Computed properties of Cs2Rb4OTe2 (C2/m)

This crystal was modelled from K6OPo2 (P-3m1; itself a constructed crystal) by replacing K by Cs, then replacing Po by Te, then replacing 66.7% of the Cs by Rb in an ordered pattern.

How was it computed?
Our DFT code relaxed the cell in r2SCAN, with our DFT code's soft PAW datasets, plane waves to 500 eV, Gaussian smearing of 0.02 eV. That geometry also served for the hybrid HSE06 (VASP). A copy was also relaxed with PBEsol (our DFT code).

Computing times, on virtual CPUs of a shared AMD EPYC server
Method | k-points | One run
r2SCAN (our DFT code) | 4×4×4 | 57 s on 1 CPU
PBEsol (our DFT code) | 4×4×4 | 36 s on 1 CPU
r2SCAN+D3(BJ)-ATM (our DFT code) | 4×4×4 | 41 s on 1 CPU
r2SCANh (VASP) | 2×2×2 | not given
HSE06 (VASP) | 2×2×2 | not given
One run is the wall time to compute the 9-atom cell from scratch, at fixed geometry with those k-points, plus any analysis of its bands, orbitals and charges, which differs between methods.

Spin-orbit coupling is left out of the properties listed below, though the crystal holds Te.

What does the calculation predict?
Band gap (eV): r2SCAN gives 1.89, HSE06 gives 2.51, PBEsol gives 1.52
Formation energy (eV/atom): r2SCAN gives −1.204, PBEsol gives −1.029
Volume per atom (Å³): r2SCAN gives 39.21, PBEsol gives 37.61
Mean static permittivity: r2SCAN gives 9.6, PBEsol gives 10.8
Bulk modulus (GPa): PBEsol gives 15

In r2SCAN the valence edge is mainly O p. AK13 in the program VASP disagrees on the band gap, giving 4.16 eV.

What is known of its stability?
At 0 K, r2SCAN finds no imaginary vibration at the zone centre, though the machine-learned potential SevenNet-l3i5 finds a vibration that is very soft or unstable. Its r2SCAN energy of mixing from Cs6OTe2 and Rb6OTe2 in the P-3m1 structure is +6 meV/atom.

Where are the atoms?
The crystal is monoclinic, C2/m (No. 12), with a = 13.832 Å, b = 8.029 Å, c = 6.360 Å, β = 92.2°. Its sites are O 2a (0, 0, 0); Rb 8j (0.0885, 0.259, 0.223); Cs 4i (0.1661, 0, 0.766); Te 4i (0.3399, 0, 0.258).